Relaxed surfaces of AsS15Sm16 (Pmmm)

Miller indices refer to the conventional cell with roughly a = 16.1 Å, b = 11.4 Å, c = 4.0 Å. A slab's termination, or an adsorbate's site, needn't be the most stable one. Unless it was free, the lattice is the bulk crystal's, which may come from another functional.

A (010) slab (1 As, 15 S and 16 Sm atoms), relaxed in r2SCAN with the first 16 atoms held:
32
Lattice="4.0161 0 0 0 16.0426 0 0 0 24.0018" pbc="T T F"
Sm 0 0 10.544
S 2.008 2.022 10.561
Sm 0 4.033 10.559
S 2.008 6.025 10.569
Sm 0 8.021 10.564
S 2.008 10.018 10.569
Sm 0 12.009 10.559
S 2.008 14.021 10.561
As 0 0 13.408
Sm 2.008 2.05 13.408
S 0 4.057 13.408
Sm 2.008 6.047 13.408
S 0 8.021 13.408
Sm 2.008 9.995 13.408
S 0 11.985 13.408
Sm 2.008 13.993 13.408
S 0 0 7.577
S 0 4.012 7.616
S 0 8.021 7.617
S 0 12.03 7.616
Sm 2.008 2.002 7.886
Sm 2.008 6.027 7.891
Sm 2.008 10.016 7.891
Sm 2.008 14.04 7.886
Sm 0 4.048 16.088
Sm 0 8.021 16.088
Sm 0 11.995 16.088
Sm 0 0 16.153
S 2.008 2.029 16.377
S 2.008 6.029 16.364
S 2.008 10.013 16.364
S 2.008 14.014 16.377

A (010) slab (1 As, 15 S and 16 Sm atoms), relaxed in r2SCAN with the first 16 atoms held:
32
Lattice="4.0161 0 0 0 16.0426 0 0 0 23.9766" pbc="T T F"
Sm 0 0 10.594
S 2.008 2.022 10.577
Sm 0 4.033 10.579
S 2.008 6.025 10.569
Sm 0 8.021 10.574
S 2.008 10.018 10.569
Sm 0 12.009 10.579
S 2.008 14.021 10.577
S 0 0 13.408
Sm 2.008 2.01 13.408
S 0 4.013 13.408
Sm 2.008 6.021 13.408
S 0 8.021 13.408
Sm 2.008 10.021 13.408
S 0 12.03 13.408
Sm 2.008 14.033 13.408
As 0 0 7.554
S 0 4.079 7.64
S 0 8.021 7.613
S 0 11.964 7.64
Sm 2.008 2.037 7.861
Sm 2.008 6.063 7.895
Sm 2.008 9.979 7.895
Sm 2.008 14.005 7.861
Sm 0 0 16.073
Sm 0 4.013 16.078
Sm 0 8.021 16.084
Sm 0 12.03 16.078
S 2.008 2.005 16.362
S 2.008 6.016 16.356
S 2.008 10.027 16.356
S 2.008 14.037 16.362

A (401) slab (4 As, 60 S and 64 Sm atoms), relaxed in r2SCAN:
128
Lattice="11.3559 0 0 0 22.7031 0 0 0 24.0398" pbc="T T F"
As 0 2.863 7.489
S 5.678 2.849 7.559
S 2.854 5.709 7.632
S 8.502 5.709 7.632
S 5.678 8.517 7.631
S 0 8.552 7.574
S 2.839 11.37 7.615
S 8.517 11.37 7.615
S 0 14.175 7.639
S 5.678 14.18 7.612
S 2.844 17.008 7.626
S 8.512 17.008 7.626
S 0 19.825 7.602
S 2.857 22.668 7.648
S 8.499 22.668 7.648
S 5.678 19.851 7.665
Sm 0 22.695 7.811
Sm 5.678 0.021 7.945
Sm 2.865 2.849 7.904
Sm 8.491 2.849 7.904
Sm 0 5.725 7.899
Sm 5.678 5.674 7.943
Sm 2.842 19.814 7.945
Sm 8.514 19.814 7.945
Sm 2.83 8.548 7.951
Sm 8.526 8.548 7.951
Sm 0 11.346 7.959
Sm 5.678 11.356 7.962
Sm 2.85 14.193 7.964
Sm 8.506 14.193 7.964
Sm 0 16.996 7.962
Sm 5.678 16.996 7.975
Sm 5.678 2.825 10.481
Sm 0 2.884 10.544
Sm 2.841 5.695 10.525
Sm 8.515 5.695 10.525
Sm 0 8.55 10.487
Sm 5.678 8.54 10.538
Sm 2.843 11.33 10.522
Sm 8.513 11.33 10.522
Sm 5.678 14.183 10.521
Sm 2.826 17.003 10.54
Sm 8.53 17.003 10.54
Sm 2.879 0.018 10.57
Sm 8.476 0.018 10.57
S 2.84 2.858 10.638
S 8.516 2.858 10.638
S 0 5.715 10.629
Sm 0 14.18 10.553
Sm 0 19.794 10.558
S 2.845 19.859 10.642
Sm 5.678 19.855 10.585
S 8.511 19.859 10.642
As 0 22.696 10.581
S 5.678 22.688 10.643
S 5.678 5.681 10.657
S 2.841 8.51 10.67
S 8.515 8.51 10.67
S 0 11.364 10.686
S 5.678 11.361 10.674
S 2.839 14.169 10.676
S 8.517 14.169 10.676
S 0 16.983 10.675
S 5.678 17.021 10.697
S 5.678 2.841 13.342
S 2.845 0.002 13.397
S 8.511 0.002 13.397
S 0 2.879 13.365
S 2.839 5.693 13.364
S 8.517 5.693 13.364
S 0 8.497 13.354
S 5.678 8.5 13.366
S 2.841 11.351 13.37
S 8.515 11.351 13.37
S 0 14.146 13.41
S 5.678 14.18 13.382
S 2.84 17.004 13.401
S 8.516 17.004 13.401
S 5.678 19.877 13.397
Sm 5.678 0.006 13.455
Sm 0 0.067 13.482
Sm 2.826 2.859 13.5
Sm 8.53 2.859 13.5
Sm 0 5.681 13.487
Sm 5.678 5.679 13.518
Sm 2.843 8.531 13.518
Sm 8.513 8.531 13.518
Sm 5.678 11.321 13.501
Sm 2.841 14.166 13.515
Sm 8.515 14.166 13.515
Sm 0 16.978 13.496
Sm 2.879 19.843 13.47
Sm 8.476 19.843 13.47
As 0 19.869 13.458
Sm 0 11.312 13.552
Sm 5.678 17.037 13.559
Sm 2.842 0.047 16.094
Sm 8.514 0.047 16.094
Sm 0 2.865 16.078
Sm 5.678 2.866 16.064
Sm 2.85 5.668 16.076
Sm 8.506 5.668 16.076
Sm 0 8.515 16.081
Sm 5.678 8.506 16.078
Sm 2.83 11.314 16.089
Sm 8.526 11.314 16.089
Sm 0 14.136 16.141
Sm 5.678 14.188 16.097
Sm 2.865 17.012 16.135
Sm 8.491 17.012 16.135
Sm 5.678 19.841 16.095
Sm 0 19.869 16.229
S 0 0.037 16.437
S 5.678 0.01 16.375
S 2.844 2.853 16.414
S 8.512 2.853 16.414
S 0 5.687 16.401
S 5.678 5.682 16.428
S 2.839 8.492 16.425
S 8.517 8.492 16.425
S 5.678 11.345 16.409
S 2.854 14.152 16.408
S 8.502 14.152 16.408
S 2.857 19.896 16.391
S 8.499 19.896 16.391
S 0 11.31 16.466
S 5.678 17.013 16.481
As 0 16.998 16.55

A (130) slab (3 As, 45 S and 48 Sm atoms), relaxed in r2SCAN with the first 40 atoms held:
96
Lattice="4.0161 0 0 0 49.4494 0 0 0 26.0864" pbc="T T F"
Sm 0 0.658 10.988
S 0 13.012 10.964
Sm 0 25.376 10.959
S 0 37.785 10.953
Sm 2.008 11.057 11.426
S 2.008 23.434 11.422
Sm 2.008 35.831 11.414
S 2.008 48.135 11.436
S 0 9.111 11.885
Sm 0 21.493 11.87
As 0 33.836 11.885
Sm 0 46.178 11.9
Sm 2.008 7.164 12.344
S 2.008 19.536 12.334
S 2.008 44.237 12.348
Sm 2.008 31.84 12.356
S 0 5.21 12.805
Sm 0 17.564 12.782
S 0 29.887 12.817
Sm 0 42.296 12.811
Sm 2.008 3.26 13.265
S 2.008 15.6 13.263
Sm 2.008 27.95 13.274
S 2.008 40.352 13.265
S 0 1.304 13.727
Sm 0 13.642 13.722
S 0 26.029 13.727
Sm 0 38.415 13.731
S 2.008 11.706 14.189
Sm 2.008 24.107 14.18
S 2.008 36.457 14.191
Sm 2.008 48.797 14.188
Sm 0 9.762 14.643
S 0 22.171 14.637
S 0 46.848 14.649
Sm 0 34.493 14.672
S 2.008 7.82 15.106
Sm 2.008 20.217 15.098
S 2.008 32.521 15.12
Sm 2.008 44.893 15.11
S 2.008 14.078 7.822
S 2.008 38.85 7.811
Sm 2.008 1.967 7.907
Sm 2.008 26.539 8.016
S 0 24.615 8.113
As 0 49.431 8.053
Sm 0 37.139 8.335
Sm 0 12.364 8.352
S 2.008 35.068 8.543
S 2.008 10.309 8.576
Sm 2.008 22.784 8.817
Sm 2.008 47.484 8.805
S 0 20.779 9.013
S 0 45.479 9.041
Sm 0 33.15 9.23
Sm 0 8.431 9.307
S 2.008 6.492 9.486
S 2.008 31.197 9.476
Sm 2.008 18.916 9.724
Sm 2.008 43.638 9.728
S 0 16.955 9.946
S 0 41.692 9.975
Sm 0 4.611 10.1
Sm 0 29.285 10.069
Sm 2.008 14.999 10.439
Sm 2.008 39.753 10.446
S 2.008 2.626 10.532
S 2.008 27.344 10.567
S 0 42.925 15.51
Sm 0 5.821 15.615
As 0 18.2 15.606
Sm 0 30.536 15.637
Sm 2.008 16.159 16.004
Sm 2.008 40.979 15.994
S 2.008 3.865 16.093
S 2.008 28.587 16.101
Sm 0 1.904 16.338
Sm 0 26.633 16.349
S 0 14.253 16.592
S 0 39.064 16.586
Sm 2.008 12.32 16.777
Sm 2.008 37.113 16.776
S 2.008 0.049 17.061
S 2.008 24.795 17.059
Sm 0 22.82 17.245
Sm 0 47.498 17.246
S 0 10.463 17.515
S 0 35.247 17.54
Sm 2.008 8.42 17.729
Sm 2.008 33.178 17.733
S 2.008 20.954 17.944
S 2.008 45.659 17.953
Sm 0 43.733 18.059
S 0 6.7 18.244
Sm 0 19.063 18.221
S 0 31.46 18.258
